Relaxed structures from a DFT study of these cases:
- Ta (Im-3m)
- pseudomorphic Ta on W(110)

They can include metastable forms and reference structures, such as a clean host or a free molecule. Learned potentials proposed many of the starting structures, and made any amorphous part.

Whole layers (TaW8), relaxed in r2SCAN+rVV10 with the first 2 atoms held:
9
Lattice="2.738 0 0 1.8254 2.5814 0 0 0 37.6" pbc="T T F"
W 0 0 2
W 0.913 1.291 4.236
W 0.001 0 6.476
W 0.915 1.29 8.711
W 1.828 2.58 10.948
W 0.916 1.289 13.185
W 1.83 2.579 15.414
W 0.917 1.288 17.644
Ta 1.83 2.579 19.91

Whole layers (TaW8), relaxed in PBEsol with the first 2 atoms held:
9
Lattice="2.7319 0 0 1.8212 2.5756 0 0 0 37.5154" pbc="T T F"
W 0 0 1.996
W 0.911 1.288 4.226
W 1.822 2.575 6.459
W 0.913 1.286 8.688
W 1.824 2.574 10.92
W 0.915 1.285 13.153
W 1.826 2.573 15.377
W 0.916 1.284 17.602
Ta 1.827 2.572 19.855

Whole layers (TaW8), relaxed in rev-vdW-DF2 with the first 2 atoms held:
9
Lattice="2.747 0 0 1.8314 2.5899 0 0 0 37.7237" pbc="T T F"
W 0 0 2.007
W 0.916 1.295 4.249
W 1.832 2.589 6.495
W 0.917 1.294 8.737
W 1.834 2.588 10.98
W 0.919 1.293 13.226
W 1.835 2.587 15.462
W 0.919 1.292 17.7
Ta 1.835 2.587 19.966

Whole layers (TaW8), relaxed in RPBE with the first 2 atoms held:
9
Lattice="2.7691 0 0 1.8461 2.6108 0 0 0 38.0271" pbc="T T F"
W 0 0 2.023
W 0.923 1.305 4.284
W 1.847 2.61 6.548
W 0.924 1.304 8.808
W 1.848 2.609 11.069
W 0.925 1.303 13.332
W 1.849 2.608 15.586
W 0.925 1.303 17.842
Ta 1.849 2.608 20.13

Whole layers (Ta2W8), relaxed in r2SCAN+rVV10 with the first 2 atoms held:
10
Lattice="2.738 0 0 1.8254 2.5814 0 0 0 37.6" pbc="T T F"
W 0 0 2
W 0.913 1.291 4.236
W 4.563 2.581 6.476
W 3.649 1.29 8.71
W 4.561 2.58 10.949
W 3.648 1.289 13.185
W 4.56 2.579 15.416
W 3.647 1.288 17.639
Ta 4.559 2.579 19.94
Ta 3.646 1.288 22.326

Whole layers (Ta2W8), relaxed in PBEsol with the first 2 atoms held:
10
Lattice="2.7319 0 0 1.8212 2.5756 0 0 0 37.5154" pbc="T T F"
W 0 0 1.995
W 0.911 1.288 4.226
W 2.731 0 6.458
W 3.642 1.288 8.687
W 2.731 0 10.921
W 3.641 1.289 13.152
W 2.73 0.001 15.379
W 3.639 1.29 17.597
Ta 2.728 0.002 19.89
Ta 3.639 1.29 22.253

Whole layers (Ta2W8), relaxed in rev-vdW-DF2 with the first 2 atoms held:
10
Lattice="2.747 0 0 1.8314 2.5899 0 0 0 37.7237" pbc="T T F"
W 0 0 2.007
W 0.916 1.295 4.249
W 0 0 6.494
W 0.916 1.295 8.736
W 0 0 10.982
W 0.916 1.295 13.225
W 0 0 15.465
W 0.916 1.295 17.695
Ta 0 0 20.002
Ta 0.916 1.294 22.381

Whole layers (Ta2W8), relaxed in RPBE with the first 2 atoms held:
10
Lattice="2.7691 0 0 1.8461 2.6108 0 0 0 38.0271" pbc="T T F"
W 0 0 2.023
W 0.923 1.305 4.284
W 1.846 2.61 6.548
W 0.924 1.305 8.807
W 1.847 2.61 11.072
W 0.925 1.304 13.332
W 1.848 2.609 15.589
W 0.925 1.304 17.838
Ta 1.849 2.609 20.17
Ta 0.927 1.302 22.581

Whole layers (Ta3W8), relaxed in r2SCAN+rVV10 with the first 2 atoms held:
11
Lattice="2.738 0 0 1.8254 2.5814 0 0 0 37.6" pbc="T T F"
W 0 0 2
W 0.913 1.291 4.236
W 1.827 2.581 6.475
W 0.915 1.29 8.709
W 1.829 2.58 10.948
W 0.917 1.288 13.183
W 1.83 2.578 15.415
W 0.916 1.286 17.637
Ta 1.827 2.574 19.946
Ta 0.913 1.284 22.357
Ta 1.824 2.575 24.733

Whole layers (Ta3W8), relaxed in PBEsol with the first 2 atoms held:
11
Lattice="2.7319 0 0 1.8212 2.5756 0 0 0 37.5154" pbc="T T F"
W 0 0 1.995
W 0.911 1.288 4.226
W 1.823 2.574 6.459
W 0.913 1.286 8.687
W 1.824 2.573 10.921
W 0.914 1.284 13.153
W 1.825 2.572 15.381
W 0.914 1.284 17.597
Ta 1.824 2.572 19.898
Ta 0.913 1.286 22.302
Ta 1.824 2.574 24.656

Whole layers (Ta3W8), relaxed in rev-vdW-DF2 with the first 2 atoms held:
11
Lattice="2.747 0 0 1.8314 2.5899 0 0 0 37.7237" pbc="T T F"
W 0 0 2.007
W 0.916 1.295 4.249
W 1.832 2.589 6.495
W 0.917 1.294 8.736
W 1.833 2.588 10.982
W 0.918 1.293 13.226
W 1.834 2.587 15.467
W 0.918 1.292 17.696
Ta 1.834 2.587 20.011
Ta 0.919 1.293 22.43
Ta 1.835 2.589 24.802

Whole layers (Ta3W8), relaxed in RPBE with the first 2 atoms held:
11
Lattice="2.7691 0 0 1.8461 2.6108 0 0 0 38.0271" pbc="T T F"
W 0 0 2.023
W 0.923 1.305 4.284
W 1.847 2.61 6.548
W 0.925 1.305 8.806
W 1.849 2.61 11.071
W 0.927 1.305 13.333
W 0.005 0 15.591
W 0.929 1.306 17.839
Ta 0.007 0.003 20.179
Ta 0.931 1.31 22.628
Ta 0.009 0.005 25.033

Whole layers (TaW8), relaxed in r2SCAN+rVV10 with the first 2 atoms held:
9
Lattice="2.738 0 0 1.8254 2.5814 0 0 0 37.6" pbc="T T F"
W 0 0 2
W 0.913 1.291 4.236
W 1.825 2.581 6.474
W 0.913 1.29 8.709
W 1.827 2.581 10.946
W 0.914 1.289 13.178
W 1.827 2.58 15.401
Ta 0.913 1.288 17.718
W 1.826 2.579 19.969

Whole layers (TaW8), relaxed in PBEsol with the first 2 atoms held:
9
Lattice="2.7319 0 0 1.8212 2.5756 0 0 0 37.5154" pbc="T T F"
W 0 0 1.996
W 0.911 1.288 4.226
W 2.73 0.001 6.458
W 3.64 1.29 8.686
W 2.728 0.004 10.918
W 3.637 1.292 13.146
W 2.726 0.006 15.363
Ta 3.636 1.295 17.674
W 2.724 0.008 19.913

Whole layers (TaW8), relaxed in rev-vdW-DF2 with the first 2 atoms held:
9
Lattice="2.747 0 0 1.8314 2.5899 0 0 0 37.7237" pbc="T T F"
W 0 0 2.007
W 0.916 1.295 4.249
W 2.746 0.001 6.494
W 3.662 1.296 8.736
W 2.745 0.002 10.981
W 3.661 1.298 13.223
W 2.744 0.004 15.454
Ta 3.66 1.3 17.779
W 2.743 0.005 20.033

Whole layers (TaW8), relaxed in RPBE with the first 2 atoms held:
9
Lattice="2.7691 0 0 1.8461 2.6108 0 0 0 38.0271" pbc="T T F"
W 0 0 2.023
W 0.923 1.305 4.284
W 1.846 2.61 6.548
W 0.923 1.304 8.808
W 1.846 2.609 11.07
W 0.922 1.304 13.329
W 1.846 2.609 15.577
Ta 0.922 1.303 17.925
W 1.845 2.609 20.2
